Relaxed point defects in ScAu (Pm-3m)

Each is one defect in a periodic cell, named by the atoms that it adds and removes. Nearby atoms may have rearranged, and its site needn't be the most stable one. Unless it was free, the lattice is the bulk crystal's, which may come from another functional.

One Sc vacancy (Au27Sc26), relaxed in r2SCAN:
53
Lattice="10.1519 0 0 0 10.1519 0 0 0 10.1519" pbc="T T T"
Sc 3.149 0 0
Sc 7.003 0 0
Sc 0 3.149 0
Sc 3.4 3.4 0
Sc 6.752 3.4 0
Sc 3.4 6.752 0
Sc 6.752 6.752 0
Sc 0 7.003 0
Au 5.076 1.577 1.577
Au 1.577 5.076 1.577
Au 8.575 5.076 1.577
Au 5.076 8.575 1.577
Au 1.846 1.846 1.846
Au 8.306 1.846 1.846
Au 5.076 5.076 1.77
Au 1.846 8.306 1.846
Au 8.306 8.306 1.846
Sc 0 0 3.149
Sc 3.4 0 3.4
Sc 6.752 0 3.4
Sc 0 3.4 3.4
Sc 3.405 3.405 3.405
Sc 6.747 3.405 3.405
Sc 3.405 6.747 3.405
Sc 6.747 6.747 3.405
Sc 0 6.752 3.4
Au 1.577 1.577 5.076
Au 8.575 1.577 5.076
Au 5.076 1.77 5.076
Au 1.77 5.076 5.076
Au 5.076 5.076 5.076
Au 8.382 5.076 5.076
Au 5.076 8.382 5.076
Au 1.577 8.575 5.076
Au 8.575 8.575 5.076
Sc 3.405 3.405 6.747
Sc 6.747 3.405 6.747
Sc 3.405 6.747 6.747
Sc 6.747 6.747 6.747
Sc 3.4 0 6.752
Sc 6.752 0 6.752
Sc 0 3.4 6.752
Sc 0 6.752 6.752
Sc 0 0 7.003
Au 1.846 1.846 8.306
Au 8.306 1.846 8.306
Au 1.846 8.306 8.306
Au 8.306 8.306 8.306
Au 5.076 5.076 8.382
Au 5.076 1.577 8.575
Au 1.577 5.076 8.575
Au 8.575 5.076 8.575
Au 5.076 8.575 8.575

One Au vacancy (Au26Sc27), relaxed in r2SCAN:
53
Lattice="10.1519 0 0 0 10.1519 0 0 0 10.1519" pbc="T T T"
Sc 0.027 0.027 0.027
Sc 3.357 0.027 0.027
Sc 6.768 -0.001 -0.001
Sc 0.027 3.357 0.027
Sc 3.357 3.357 0.027
Sc 6.768 3.385 -0.001
Sc -0.001 6.768 -0.001
Sc 3.385 6.768 -0.001
Au 5.065 1.692 1.692
Au 8.471 1.692 1.692
Au 1.692 5.065 1.692
Au 5.089 5.089 1.692
Au 8.447 5.089 1.692
Au 5.089 8.447 1.692
Au 8.447 8.447 1.692
Au 1.692 8.471 1.692
Sc 0.027 0.027 3.357
Sc 3.357 0.027 3.357
Sc 6.768 -0.001 3.385
Sc 0.027 3.357 3.357
Sc 3.357 3.357 3.357
Sc 6.768 3.385 3.385
Sc -0.001 6.768 3.385
Sc 3.385 6.768 3.385
Sc 6.768 6.768 3.404
Au 5.043 5.043 5.043
Au 8.493 5.043 5.043
Au 5.043 8.493 5.043
Au 8.493 8.493 5.043
Au 1.692 1.692 5.065
Au 5.089 1.692 5.089
Au 8.447 1.692 5.089
Au 1.692 5.089 5.089
Au 1.692 8.447 5.089
Sc -0.001 -0.001 6.768
Sc 3.385 -0.001 6.768
Sc -0.001 3.385 6.768
Sc 3.385 3.385 6.768
Sc 6.768 3.404 6.768
Sc 3.404 6.768 6.768
Sc 6.768 6.768 6.768
Sc 10.132 6.768 6.768
Sc 6.768 10.132 6.768
Au 5.089 1.692 8.447
Au 8.447 1.692 8.447
Au 1.692 5.089 8.447
Au 1.692 8.447 8.447
Au 1.692 1.692 8.471
Au 5.043 5.043 8.493
Au 8.493 5.043 8.493
Au 5.043 8.493 8.493
Au 8.493 8.493 8.493
Sc 6.768 6.768 10.132
